Relaxed point defects in CuLi5Si3O9 (P21)

Each is one defect in a periodic cell, named by the atoms that it adds and removes. Nearby atoms may have rearranged, and its site needn't be the most stable one. Unless it was free, the lattice is the bulk crystal's, which may come from another functional.

O in place of one Si atom (Cu6Li30O55Si17, charge -6), loosely relaxed in r2SCAN:
108
Lattice="-9.3568 4.6997 0.053 4.6035 4.6997 8.2136 4.7533 4.6997 -8.2665" pbc="T T T"
O 0.926 6.671 -6.204
Li -2.394 9.381 -6.04
Si 3.78 4.634 -5.889
O 4.045 6.267 -5.592
O -2.522 6.604 -5.596
O 2.476 4.211 -5.063
O -4.227 8.621 -5.074
Si 5.403 6.998 -4.979
Li -0.731 7.054 -5.026
O -0.936 8.944 -4.984
Si -3.909 6.979 -4.911
Li 2.236 7.016 -4.865
O -3.957 6.584 -3.357
O 5.42 6.682 -3.416
Si -0.935 9.409 -3.422
O -0.845 11.003 -3.354
Li 2.347 4.61 -3.199
Si -0.774 4.715 -3.195
O -0.562 6.337 -3.127
O 2.017 6.45 -3.109
O -7.17 6.7 -3.112
Li -3.871 4.669 -3.04
Li -3.93 9.452 -3.029
Li 2.313 9.594 -2.987
O 0.399 8.632 -2.843
O 0.556 3.941 -2.54
O -2.207 8.873 -2.547
Si 0.82 2.272 -2.415
O -2.093 4.313 -2.356
Li -5.5 6.963 -2.308
Li -2.373 7.005 -2.337
Li 3.597 7.224 -2.255
Li -2.269 11.749 -2.347
Si 0.851 7.135 -2.154
O 3.896 4.26 -1.993
O 4.116 9.085 -1.986
Cu 0.674 12.294 -1.369
O 1.901 7.92 -1.116
O 0.816 1.92 -0.854
Li -2.214 9.184 -0.64
Li 7.351 9.484 -0.607
Si 3.786 4.695 -0.465
Li -2.249 4.885 -0.498
Cu 0.792 5.238 -0.498
Cu 1.167 9.552 -0.496
O -2.766 11.023 -0.486
O -2.446 1.999 -0.361
Si -5.459 4.633 -0.38
O -2.748 6.735 -0.447
Si 4.14 9.419 -0.426
O 4.064 6.331 -0.267
O 4.362 11.068 -0.287
O -5.329 6.323 -0.248
Cu -0.419 7.157 -0.088
Cu -1.031 11.483 0.026
Cu -0.419 2.927 0.084
O 5.558 8.631 0.105
O 0.774 11.204 0.185
O 2.433 4.288 0.3
O -4.048 4.039 0.358
Si 5.476 6.998 0.384
O -4.324 8.676 0.447
Li 2.125 2.235 0.454
Si -3.711 2.398 0.522
O -6.687 4.205 0.496
Si -3.998 7.036 0.485
Li 2.366 7.304 0.551
Li 2.375 11.762 0.714
O 3.223 9.002 0.806
O 8.382 9 0.802
O -1.066 8.776 0.853
O -1.256 4.305 0.985
O -3.985 6.589 2.017
O 5.415 6.676 1.951
Li 2.237 4.713 2.197
Si -0.956 9.322 2.347
Li 5.347 9.356 2.342
Li 2.377 9.455 2.348
O -7.44 6.639 2.427
O 2.008 6.659 2.364
Li -4.007 9.441 2.406
Li -3.999 4.66 2.488
Si -1.011 4.676 2.514
O -0.624 6.279 2.603
O -0.635 10.933 2.612
O 0.389 3.957 3.102
Li -2.589 7.115 3.144
Li 3.79 7.09 3.053
O 0.388 8.637 3.118
O -2.311 9.022 3.129
Li -5.611 7.034 3.201
Li 6.9 6.969 3.193
O 3.73 4.355 3.313
Si 0.722 7.003 3.26
O -2.272 4.257 3.38
O 3.802 8.959 3.482
O 0.901 6.648 4.803
O -1.983 6.776 4.78
Si 3.868 4.693 4.895
O 4.048 6.413 5
Li -2.326 8.736 5.09
Li 0.808 4.712 5.154
O -4.105 8.937 5.573
O 2.545 4.345 5.743
Li -0.68 6.958 6.02
Li 2.323 7.064 5.968
O -2.528 6.523 6.188
O -0.743 8.974 6.286

O in place of one Si atom (Cu6Li30O55Si17, charge -3, atomic moments summing to 1 μB), loosely relaxed in r2SCAN:
108
Lattice="-9.3568 4.6997 0.053 4.6035 4.6997 8.2136 4.7533 4.6997 -8.2665" pbc="T T T"
Si 0.849 7.025 -7.753
O 0.831 6.602 -6.217
Si 3.857 4.68 -5.93
Li -2.21 9.431 -5.906
Li 0.836 4.664 -5.847
O 4.149 6.305 -5.679
O -2.487 6.624 -5.69
O -4.138 8.659 -5.174
O 2.566 4.276 -5.071
Si -3.852 7.022 -4.97
Li -0.727 7 -5.045
Li 2.315 6.983 -5.023
Si 5.487 7.008 -4.977
O -0.754 8.89 -4.756
O 5.48 6.616 -3.425
O -3.919 6.663 -3.408
Si -0.742 4.643 -3.24
Li 2.39 4.583 -3.184
Li 2.367 9.225 -3.176
Si -0.836 9.41 -3.22
Li -3.854 4.732 -3.082
O -0.444 6.299 -3.079
O 2.195 6.639 -3.142
O -7.166 6.69 -3.139
O -0.754 10.997 -3.146
Li -3.848 9.371 -3.039
O 0.584 3.932 -2.582
O 0.546 8.653 -2.483
Si 0.806 2.182 -2.387
O -2.091 4.365 -2.405
Li 3.923 7 -2.369
Li 7.081 7.092 -2.395
O -2.116 8.846 -2.39
Li -5.482 7.022 -2.321
Li -2.391 6.968 -2.258
Si 0.868 7.019 -2.34
O 3.928 4.289 -1.994
O 3.938 8.907 -1.982
O -5.345 4.399 -1.925
O 0.96 2.134 -0.773
O 0.986 6.628 -0.785
Li 7.063 9.36 -0.595
Li -2.284 4.666 -0.49
Li -2.23 9.396 -0.549
Si 3.863 9.377 -0.461
Cu 0.646 9.487 -0.485
O -2.657 1.899 -0.396
Si -5.428 4.724 -0.366
Si 3.903 4.672 -0.447
O -2.654 11.333 -0.384
O 4.112 6.331 -0.291
O -2.633 6.598 -0.316
O 4.115 11.037 -0.298
O -5.21 6.386 -0.213
O 0.989 11.332 -0.237
Cu -0.781 2.032 -0.107
Cu 0.739 4.393 0.039
Cu -0.744 6.86 -0.019
Cu -0.802 11.712 0.021
O 5.223 8.702 0.299
O -4.083 3.983 0.362
O 2.646 4.233 0.433
Si 5.436 7.054 0.45
O -4.106 8.71 0.373
O 2.617 8.918 0.42
O -6.663 4.336 0.537
Li 2.24 7.048 0.538
Li -7.09 6.883 0.609
Si -3.892 7.056 0.564
O 8.322 9.068 0.74
Li 2.385 11.882 0.716
O -1 4.303 0.84
O -0.901 8.927 0.753
O 5.414 6.682 2
O -3.937 6.659 2.105
Li 2.341 9.426 2.243
Li 2.352 4.658 2.295
Si -0.859 9.375 2.288
Si -0.92 4.66 2.404
O 2.042 6.618 2.407
Li -3.952 4.714 2.511
O -7.295 6.668 2.522
Li -3.949 9.444 2.452
O -0.56 11.004 2.495
O -0.605 6.284 2.566
O 0.428 3.961 3.149
Li 3.797 7.123 3.063
O 0.461 8.665 3.055
O -2.206 9.063 3.06
O -2.23 4.191 3.174
Si 0.73 7.014 3.24
Li 6.927 7.031 3.182
O 3.843 4.366 3.448
Li -5.484 7.081 3.376
Li -2.559 7.143 3.365
O 3.815 9.04 3.395
O 0.78 6.713 4.808
Si 3.774 4.891 4.963
O -2.115 6.3 5.011
O 3.908 6.594 4.979
Li -2.329 9.397 5.024
Li 0.682 4.766 5.168
O -2.848 7.55 5.185
O 2.477 4.386 5.766
Li 2.217 7.136 5.938
Li -0.813 7.182 5.899
O -4.181 9.53 5.85
Cu -3.889 7.863 6.717

O in place of one Si atom (Cu6Li30O55Si17, charge -5, atomic moments summing to 1 μB), loosely relaxed in r2SCAN:
108
Lattice="-9.3568 4.6997 0.053 4.6035 4.6997 8.2136 4.7533 4.6997 -8.2665" pbc="T T T"
Si 0.866 7.023 -7.798
O 3.863 4.929 -7.526
O 0.885 6.605 -6.26
Li -2.276 9.388 -6.003
Si 3.862 4.776 -5.944
O -2.535 6.554 -5.814
O 4.108 6.348 -5.46
O -4.147 8.659 -5.258
O 2.562 4.225 -5.223
Li -0.753 6.917 -5.184
Si -3.866 7.01 -5.06
Li 2.28 7.042 -4.986
Si 5.506 7.044 -4.94
O -0.873 8.812 -4.898
O -3.867 6.665 -3.486
O 5.579 6.68 -3.39
Si -0.861 9.319 -3.353
Li 2.379 4.398 -3.263
O -0.735 10.905 -3.273
Si -0.711 4.614 -3.167
O 2.21 6.497 -3.168
O -7.137 6.884 -3.211
Li -3.874 4.728 -3.147
O -0.436 6.263 -3.011
Li -3.812 9.418 -3.012
O 0.547 8.605 -2.741
Li 1.811 10.182 -2.737
O -2.099 8.761 -2.462
Si 0.853 2.046 -2.448
O 0.541 3.867 -2.392
O -2.119 4.371 -2.418
Li -5.446 6.995 -2.418
Si 0.923 7.046 -2.414
Li 3.912 7.084 -2.372
Li -2.191 11.749 -2.376
Li -2.36 6.898 -2.33
O 3.971 4.247 -2.032
O 3.989 8.895 -1.906
O 1.95 10.163 -0.87
O 0.996 1.883 -0.811
O 1.051 6.785 -0.816
Li -2.291 9.193 -0.594
Si 3.416 9.545 -0.564
Li 7.1 9.508 -0.597
O -2.621 2.074 -0.478
Li -2.301 4.615 -0.489
Si 3.909 4.688 -0.501
O -2.747 10.993 -0.52
Si -5.403 4.706 -0.438
O 4.112 6.323 -0.355
O -5.199 6.369 -0.3
O -2.608 6.601 -0.333
O 4.157 11.077 -0.32
Cu 0.7 4.646 -0.235
Cu -1.059 11.622 -0.19
Cu -0.703 6.881 -0.067
Cu 0.429 9.587 -0.094
Cu -0.699 2.388 0.041
O 0.549 12.236 0.059
O 5.75 8.622 0.263
O -4.112 4.011 0.378
O 2.613 4.258 0.354
O -6.69 4.363 0.423
Si 5.504 7.056 0.363
O -4.146 8.665 0.356
Li 2.203 11.722 0.351
Li 2.271 2.336 0.518
Si -3.906 7.028 0.517
Li 2.375 7.076 0.537
O -0.929 4.297 0.823
O 3.219 8.706 0.796
O -1.006 8.883 0.841
O 5.396 6.587 1.912
O -3.983 6.604 2.043
Li 5.413 9.288 2.089
Li 2.353 4.698 2.254
Li 2.45 9.396 2.303
Si -0.927 4.652 2.403
O 2.007 6.615 2.389
Si -0.947 9.349 2.388
Li -3.98 9.438 2.395
Li -3.992 4.664 2.468
O -0.613 6.273 2.516
O -7.349 6.659 2.457
O -0.626 10.958 2.562
Li 3.812 7.208 2.877
O 0.443 3.983 3.126
O -2.274 4.219 3.088
Li 6.888 7.012 3.081
O 0.387 8.622 3.121
O -2.314 9.025 3.096
Li -2.488 7.046 3.226
Li -5.472 7.044 3.314
Si 0.703 6.972 3.254
O 3.835 4.311 3.406
O 3.907 9.033 3.474
O 0.831 6.608 4.799
Si 3.854 4.837 4.924
O -2.196 6.922 4.918
O 3.929 6.551 4.964
Li -2.421 8.684 5.07
Li 0.723 4.701 5.323
O -4.031 9.524 5.705
O 2.606 4.34 5.795
Li -0.746 7.062 5.856
Li 2.248 7.135 5.885
O -0.713 9.066 6.232
Cu -4.01 9.3 7.91

Li in place of one O atom (Cu6Li31O53Si18, charge +1), loosely relaxed in r2SCAN:
108
Lattice="-9.3568 4.6997 0.053 4.6035 4.6997 8.2136 4.7533 4.6997 -8.2665" pbc="T T T"
Si 0.81 7.05 -7.76
O 0.813 6.686 -6.207
Li -2.258 9.392 -5.988
O -2.594 6.727 -5.853
Si 3.788 4.705 -5.843
Li 0.845 4.826 -5.788
O 4.092 6.325 -5.663
Li -0.796 7.086 -5.144
O -4.227 8.674 -5.109
O 2.475 4.288 -5.046
Si -3.921 7.029 -5.004
Si 5.479 7.017 -5.028
Li 2.247 7.093 -4.946
O -0.782 9.013 -4.83
O -3.904 6.607 -3.462
O 5.499 6.659 -3.468
Si -0.826 4.653 -3.326
Si -0.803 9.338 -3.262
Li 2.426 9.305 -3.272
Li 2.382 4.719 -3.189
O -0.537 6.298 -3.203
Li -3.893 4.683 -3.103
O -7.213 6.571 -3.142
Li -3.895 9.401 -3.105
O -0.498 10.985 -3.096
O 2.121 6.641 -2.969
O 0.528 3.927 -2.643
O -2.116 4.275 -2.461
O 0.52 8.614 -2.539
Si 0.846 2.306 -2.382
Li -5.478 7.029 -2.402
Li 3.907 7.052 -2.399
O -2.133 8.975 -2.448
Li -2.441 7.036 -2.313
Si 0.713 6.94 -2.218
Li -2.374 11.669 -2.241
O 3.894 4.26 -2.083
O 3.919 9.003 -2.034
O 0.943 2.022 -0.804
O 0.936 11.187 -0.836
Li -2.209 4.747 -0.551
Si 3.842 4.689 -0.55
Li -2.275 9.367 -0.553
Li 7.025 9.407 -0.567
Si -5.495 4.686 -0.487
Cu 0.685 5.2 -0.507
Si 3.912 9.361 -0.485
O -2.683 1.916 -0.386
O 4.149 6.34 -0.413
O -2.584 6.674 -0.387
O -5.225 6.335 -0.342
O 4.08 11.006 -0.269
O -2.555 11.267 -0.331
Cu -0.532 7.113 -0.159
Cu 0.841 9.153 -0.243
Cu -0.815 2.281 -0.046
Cu -8.701 4.723 0.075
Cu -0.578 11.938 0.107
O -4.187 3.993 0.319
O 2.478 4.403 0.263
O -4.225 8.681 0.32
O 5.238 8.651 0.28
O -6.8 4.309 0.367
Li 2.188 6.897 0.391
Si -3.909 7.029 0.447
Si 5.484 6.983 0.394
O 2.69 8.823 0.445
Li 2.221 2.423 0.49
Li 2.208 11.81 0.468
O -0.769 4.323 0.691
O -0.912 8.948 0.721
O 8.279 9.032 0.804
Li 3.617 7.894 1.899
O 5.274 6.624 1.953
O -3.959 6.655 2.001
Li 2.28 4.591 2.207
Si -0.827 4.677 2.262
Li -3.928 9.223 2.342
Si -0.879 9.339 2.288
Li 2.189 9.576 2.269
Li -3.942 4.698 2.369
O -7.329 6.649 2.428
O 2.15 6.642 2.364
O -0.535 6.311 2.454
O -0.636 10.982 2.481
O -2.169 4.294 3.041
O 0.493 8.658 3.002
O 0.479 3.971 3.058
Li -5.538 6.975 3.126
O -2.192 8.919 3.087
Li 3.861 6.279 3.25
Li -2.43 6.961 3.184
Si 0.796 7.009 3.176
Li 6.839 7.034 3.162
O 3.753 9.028 3.314
O 3.802 4.325 3.443
O 0.791 6.617 4.728
Si 3.835 4.573 5.044
Li -2.325 9.342 4.984
Li 0.758 4.658 5.109
O -2.563 6.541 5.068
O 4.1 6.232 5.193
O -4.147 8.572 5.711
Li -0.832 6.998 5.791
O 2.516 4.196 5.853
Si -3.874 6.934 5.878
Li 2.193 7.059 5.938
O -0.853 8.944 6.192

Li in place of one O atom (Cu6Li31O53Si18, charge -1), loosely relaxed in r2SCAN:
108
Lattice="-9.3568 4.6997 0.053 4.6035 4.6997 8.2136 4.7533 4.6997 -8.2665" pbc="T T T"
Si 0.809 7.049 -7.723
O 0.827 6.699 -6.164
Li -2.366 9.366 -6.069
Li 0.786 4.695 -5.897
Si 3.831 4.687 -5.935
O -2.583 6.648 -5.848
O 4.123 6.313 -5.665
O -4.174 8.667 -5.164
O 2.524 4.298 -5.108
Li -0.813 7.016 -5.12
Si -3.877 7.028 -4.984
Li 2.308 7.042 -4.972
Si 5.488 6.985 -4.994
O -0.903 9.015 -4.843
O 5.564 6.609 -3.441
O -3.813 6.677 -3.419
Si -0.785 9.314 -3.265
Li 2.465 4.634 -3.216
Si -0.75 4.665 -3.206
Li -3.805 4.728 -3.072
O 2.238 6.553 -3.122
O -7.127 6.721 -3.13
Li 2.382 9.455 -3.058
O -0.467 6.306 -3.049
Li -3.821 9.377 -3.032
O -0.417 10.92 -3.046
O 0.603 8.574 -2.732
O 0.618 4.005 -2.521
Si 0.874 2.347 -2.394
O -2.073 4.3 -2.376
Si 0.905 6.997 -2.374
Li 3.953 7.054 -2.367
O -2.054 8.921 -2.365
Li -5.402 7.054 -2.343
Li 7.058 7.154 -2.328
Li -2.374 7.017 -2.21
O 3.964 4.25 -1.985
O -5.352 4.417 -1.977
O 3.9 8.965 -2.026
Si 0.91 11.451 -1.969
O 1.863 10.378 -1.09
O 0.967 1.985 -0.818
O 0.969 6.73 -0.784
Li 6.985 9.42 -0.576
Li -2.306 4.616 -0.474
Si 3.924 4.707 -0.458
Si 3.69 9.448 -0.497
Li -2.182 9.548 -0.523
Si -5.5 4.722 -0.414
O 4.18 6.35 -0.365
O -2.566 11.434 -0.388
O -2.664 1.992 -0.349
O -2.661 6.571 -0.266
O 4.094 11.082 -0.254
Cu -0.524 12.045 -0.238
Cu -0.775 2.087 -0.117
O -5.263 6.365 -0.133
Cu -0.777 6.88 -0.056
Cu 0.721 4.625 0.035
Cu 0.543 9.575 -0.035
O 5.215 8.784 0.193
O -6.879 4.282 0.262
O -4.212 4.013 0.411
O 2.631 4.339 0.428
Si 5.47 7.162 0.378
O -4.134 8.702 0.42
Li 2.196 11.757 0.449
Li 2.237 2.363 0.517
Li 2.29 6.995 0.59
Si -3.919 7.05 0.608
O 2.71 8.797 0.597
O 8.365 9.061 0.722
O -0.987 4.227 0.852
O -0.979 8.965 0.852
O 5.412 6.767 1.937
O -3.932 6.676 2.173
Li 2.359 9.414 2.297
Li -3.949 9.612 2.29
Li -4 4.605 2.432
Si -0.863 4.638 2.393
Li 2.45 4.667 2.403
O -7.328 6.642 2.446
Si -0.921 9.372 2.404
O -0.563 6.274 2.537
O 2.073 6.587 2.526
O -0.64 10.992 2.617
O 0.448 3.938 3.149
Li 6.891 7.103 3.147
Li 3.836 7.163 3.062
O 0.421 8.651 3.116
O -2.213 4.396 3.229
Li -5.626 6.877 3.235
O -2.278 9.016 3.163
Li -2.33 6.484 3.254
Si 0.736 7.005 3.293
O 3.824 9.054 3.44
O 4.047 4.227 3.556
Li -3.678 7.981 3.834
O 0.649 6.681 4.856
O 4.092 6.507 5.016
Li -2.184 9.536 5.042
Si 3.979 4.778 5.123
O -2.727 6.929 5.054
Li 0.712 4.742 5.217
O 2.519 4.428 5.762
Li 2.204 7.034 5.936
Li -0.932 7.152 5.889
Cu -3.944 8.983 6.932

Li in place of one O atom (Cu6Li31O53Si18, charge -3), relaxed in r2SCAN:
108
Lattice="-9.3568 4.6997 0.053 4.6035 4.6997 8.2136 4.7533 4.6997 -8.2665" pbc="T T T"
Si 0.901 7.049 -7.734
O 0.819 6.627 -6.184
Li -2.4 9.392 -6.106
Si 3.839 4.633 -5.9
O -2.537 6.637 -5.86
Li 0.835 4.69 -5.846
O 4.123 6.22 -5.556
Li -0.771 7.039 -5.174
Li 2.379 7.265 -5.17
O -4.128 8.645 -5.159
O 2.55 4.176 -5.076
Si -3.832 7.01 -4.997
Si 5.449 7.029 -4.988
O -0.912 9.074 -4.94
O 5.585 6.634 -3.433
O -3.782 6.655 -3.432
Si -0.774 9.36 -3.361
Si -0.725 4.66 -3.187
Li 2.457 4.674 -3.228
Li -3.778 4.704 -3.051
O -7.151 6.622 -3.096
O 2.233 6.588 -3.12
Li -3.805 9.391 -3.076
O -0.39 10.966 -3.147
O -0.465 6.3 -3.044
Li 2.423 9.35 -3.015
O 0.596 8.588 -2.895
O 0.652 3.968 -2.552
Si 0.844 2.307 -2.405
Li -5.406 6.996 -2.379
Si 0.888 7.053 -2.387
Li 3.96 7.068 -2.387
O -2.023 8.95 -2.436
O -2.038 4.297 -2.345
Li 7.053 7.157 -2.327
Li -2.319 7.014 -2.208
O 3.97 4.237 -2.019
O -5.335 4.445 -1.973
O 3.973 8.966 -1.988
Si 0.864 11.556 -2.027
O 1.785 10.397 -1.294
O 0.858 1.913 -0.834
O 0.859 7.002 -0.8
Li 7.073 9.466 -0.597
O -2.707 1.892 -0.478
Si 3.935 4.695 -0.49
Li -2.123 9.446 -0.534
Li -2.265 4.527 -0.392
Si -5.502 4.718 -0.409
O 4.203 6.337 -0.39
Si 3.86 9.415 -0.447
O -2.543 11.346 -0.373
O -2.666 6.605 -0.336
Cu 0.571 9.531 -0.157
O 4.111 11.062 -0.237
Cu -0.527 12.02 -0.235
O -5.272 6.365 -0.117
Cu -0.593 2.535 0.173
O -6.89 4.28 0.25
O 5.31 8.743 0.209
O -4.234 3.997 0.401
O 2.67 4.285 0.41
Cu 0.736 4.63 0.353
Cu -0.756 6.312 0.374
Si 5.504 7.11 0.379
O -4.108 8.715 0.375
Li 2.238 11.696 0.402
Li 2.196 2.337 0.492
Si -3.899 7.059 0.571
Li 2.136 7.087 0.592
O 2.775 8.846 0.578
O -0.891 8.927 0.834
O 8.38 9.04 0.752
O -1.761 3.491 1.274
O 5.392 6.745 1.937
O -3.917 6.734 2.148
Si -0.958 4.693 2.159
Li -3.975 9.616 2.233
Li 2.389 9.414 2.295
Li -3.906 4.673 2.408
Li 2.375 4.704 2.411
O -7.37 6.669 2.434
Si -0.886 9.386 2.368
O 2.054 6.65 2.55
O -0.591 11.012 2.564
O -0.623 6.422 2.726
O 0.344 3.944 3.135
Li 3.822 7.163 3.07
O -2.289 9.134 3.084
Li -5.652 6.902 3.174
Li 6.908 6.978 3.168
O 0.45 8.733 3.162
O -2.197 4.63 3.336
Li -2.311 6.465 3.416
Si 0.722 7.065 3.351
O 4.029 4.265 3.512
O 3.837 9.046 3.456
Li -3.684 8.022 3.666
O 0.711 6.762 4.923
O 4.047 6.507 5.006
Li 0.685 4.779 5.136
Si 3.959 4.766 5.104
O -2.75 7.278 5.085
Li -2.238 9.337 5.052
O 2.487 4.398 5.7
Li -0.912 7.149 5.944
Li 2.241 7.045 5.959
Cu -4.036 9.038 6.965

Li in place of one O atom (Cu6Li31O53Si18, charge -2, atomic moments summing to 0.8 μB), loosely relaxed in r2SCAN:
108
Lattice="-9.3568 4.6997 0.053 4.6035 4.6997 8.2136 4.7533 4.6997 -8.2665" pbc="T T T"
Si 0.909 7.057 -7.724
O 0.835 6.64 -6.173
Li -2.378 9.382 -6.089
Si 3.859 4.636 -5.92
O -2.517 6.649 -5.852
Li 0.847 4.699 -5.832
O 4.122 6.231 -5.588
Li -0.756 7.057 -5.162
O -4.117 8.652 -5.163
O 2.567 4.17 -5.104
Li 2.38 7.256 -5.135
Si -3.821 7.016 -4.998
Si 5.449 7.022 -4.996
O -0.88 9.096 -4.909
O 5.563 6.629 -3.44
O -3.788 6.654 -3.435
Si -0.769 9.369 -3.326
Si -0.729 4.665 -3.18
Li 2.466 4.687 -3.249
Li -3.781 4.711 -3.056
O -7.172 6.58 -3.095
O 2.225 6.592 -3.133
Li -3.817 9.383 -3.082
O -0.406 10.988 -3.108
O -0.463 6.303 -3.023
Li 2.412 9.381 -2.991
O 0.596 8.606 -2.824
O 0.646 3.955 -2.54
Si 0.838 2.31 -2.406
O -2.044 4.284 -2.352
Li -5.413 6.996 -2.385
Si 0.896 7.05 -2.369
Li 3.944 7.072 -2.389
O -2.031 8.959 -2.422
Li 7.008 7.122 -2.316
Li -2.329 7.019 -2.21
Si 0.853 11.647 -2.081
O 3.954 4.234 -2.026
O -5.338 4.426 -1.977
O 3.953 8.977 -1.968
O 1.758 10.523 -1.295
O 0.813 1.824 -0.854
O 0.904 6.959 -0.783
Li 7.065 9.467 -0.571
O -2.692 1.898 -0.462
Si 3.921 4.686 -0.495
Li -2.163 9.414 -0.524
Li -2.281 4.569 -0.405
Si -5.514 4.707 -0.416
O 4.194 6.332 -0.38
Si 3.885 9.409 -0.424
O -2.548 11.323 -0.36
O -2.678 6.581 -0.333
Cu 0.582 9.63 -0.174
O 4.13 11.054 -0.225
Cu -0.565 11.975 -0.208
O -5.293 6.353 -0.12
Cu -0.601 2.578 0.163
O -6.914 4.264 0.233
O 5.311 8.726 0.232
Cu 0.712 4.67 0.323
O -4.254 3.994 0.406
O 2.655 4.278 0.403
Cu -0.751 6.407 0.365
Si 5.499 7.088 0.393
O -4.117 8.7 0.365
Li 2.291 11.682 0.417
Li 2.17 2.335 0.492
Si -3.916 7.041 0.565
Li 2.191 7.093 0.59
O 2.743 8.885 0.563
O 8.432 9.04 0.725
O -0.848 8.941 0.797
O -1.775 3.557 1.261
O 5.387 6.729 1.95
O -3.918 6.72 2.142
Si -0.936 4.686 2.182
Li -3.975 9.609 2.221
Si -0.864 9.387 2.34
Li 2.406 9.425 2.305
Li -3.879 4.661 2.416
Li 2.375 4.679 2.393
O -7.367 6.657 2.434
O 2.073 6.634 2.543
O -0.571 11.012 2.544
O -0.607 6.417 2.65
O -2.275 9.127 3.037
O 0.361 3.944 3.132
Li 3.83 7.153 3.082
O 0.459 8.72 3.14
Li -5.647 6.853 3.174
Li -2.441 11.67 3.214
Si 0.732 7.054 3.323
O -2.161 4.638 3.37
Li -2.293 6.478 3.392
O 4.039 4.23 3.548
O 3.852 9.039 3.466
Li -3.675 8.015 3.594
O 0.688 6.73 4.891
O 4.055 6.447 5.03
O -2.765 7.336 5.04
Li -2.199 9.322 5.01
Si 3.909 4.729 5.121
Li 0.663 4.762 5.138
O 2.461 4.367 5.738
Li -0.914 7.14 5.941
Li 2.209 7.047 5.961
Cu -4.05 9.085 7.081

Li in place of one Si atom (Cu6Li31O54Si17, charge -3), loosely relaxed in r2SCAN:
108
Lattice="-9.3568 4.6997 0.053 4.6035 4.6997 8.2136 4.7533 4.6997 -8.2665" pbc="T T T"
O 0.793 6.611 -6.26
Li -2.175 9.455 -5.998
Si 3.861 4.689 -5.858
O -2.557 6.631 -5.786
O 4.129 6.319 -5.647
Li -0.751 7.066 -5.16
O 2.55 4.268 -5.067
Li 2.286 7.064 -5.11
O -4.141 8.684 -5.092
Si 5.495 7.036 -5.017
Si -3.853 7.035 -4.929
O -0.789 8.976 -4.814
O 5.554 6.688 -3.454
O -3.816 6.662 -3.379
Si -0.73 4.664 -3.25
O 2.27 6.648 -3.272
Si -0.748 9.366 -3.264
Li 2.45 9.397 -3.256
Li 2.485 4.703 -3.208
O -0.377 6.304 -3.16
O -7.11 6.637 -3.071
O -0.448 11.006 -3.072
Li -3.843 4.732 -3.023
Li -3.821 9.44 -3.009
O 0.631 3.962 -2.58
O 0.633 8.658 -2.628
Si 0.965 7.04 -2.457
O -2.037 4.305 -2.402
Li 3.945 7.022 -2.377
O -2.055 9.003 -2.432
Si 0.925 2.338 -2.34
Li 7.022 7.034 -2.292
Li -2.363 7.072 -2.253
Li -5.372 7.094 -2.181
O 3.929 9.007 -2.064
O 3.947 4.395 -2.019
O 1.181 6.692 -0.9
O 0.979 2.005 -0.769
O 0.996 11.359 -0.82
Si -5.475 4.738 -0.479
Li -2.332 4.903 -0.47
O -2.375 6.761 -0.459
Si 3.913 9.411 -0.52
Li 7.061 9.353 -0.537
O -2.638 1.919 -0.379
Si 3.981 4.756 -0.444
O -5.388 6.324 -0.41
Li -2.386 8.763 -0.392
O 4.125 11.065 -0.369
O -2.614 11.452 -0.383
O 4.101 6.476 -0.346
Cu -0.586 6.812 -0.282
Cu -0.755 11.448 -0.122
Cu -0.764 2.261 -0.046
Cu 0.735 4.607 0.067
Cu 0.748 9.165 0.096
Cu -8.582 4.524 0.17
O 5.237 8.763 0.241
O -4.136 4.014 0.316
O -6.725 4.181 0.411
O 2.618 4.368 0.354
Si 5.456 7.076 0.443
O -4.082 8.988 0.399
O 2.635 9.005 0.368
Si -3.919 2.375 0.477
Li 2.369 7.031 0.51
Li -6.892 7.077 0.519
Li 2.287 11.7 0.516
Li -3.885 7.028 0.565
O -0.993 4.293 0.828
O 8.384 9.078 0.785
O -0.969 9.154 0.846
O 5.415 6.856 2.012
Li 2.379 4.737 2.228
Li -3.952 8.717 2.306
Li 5.422 9.28 2.323
Li 2.355 9.387 2.282
Si -0.917 4.695 2.384
Li -3.954 4.963 2.429
O -7.329 6.656 2.437
O 2.053 6.681 2.393
O -3.998 6.773 2.365
Si -0.909 9.417 2.42
O -0.606 6.306 2.617
O -0.616 11.041 2.647
O 0.438 3.98 3.102
Li 3.861 6.992 3.086
O 0.451 8.678 3.124
O -2.232 4.269 3.163
Li 6.891 7.014 3.202
Li -5.558 7.073 3.156
O -2.199 8.999 3.232
Li -2.466 7.042 3.252
Si 0.748 7.029 3.254
O 3.751 4.356 3.429
O 3.815 8.969 3.414
O 0.817 6.635 4.807
Si 3.862 4.678 4.982
Li 0.792 4.682 5.136
O -2.496 6.598 5.137
Li -2.277 9.407 5.067
O 4.179 6.321 5.158
O -4.131 8.643 5.662
O 2.566 4.306 5.847
Si -3.838 7.017 5.875
Li -0.797 7.03 5.87
Li 2.25 7.083 5.972
O -0.802 8.901 6.211
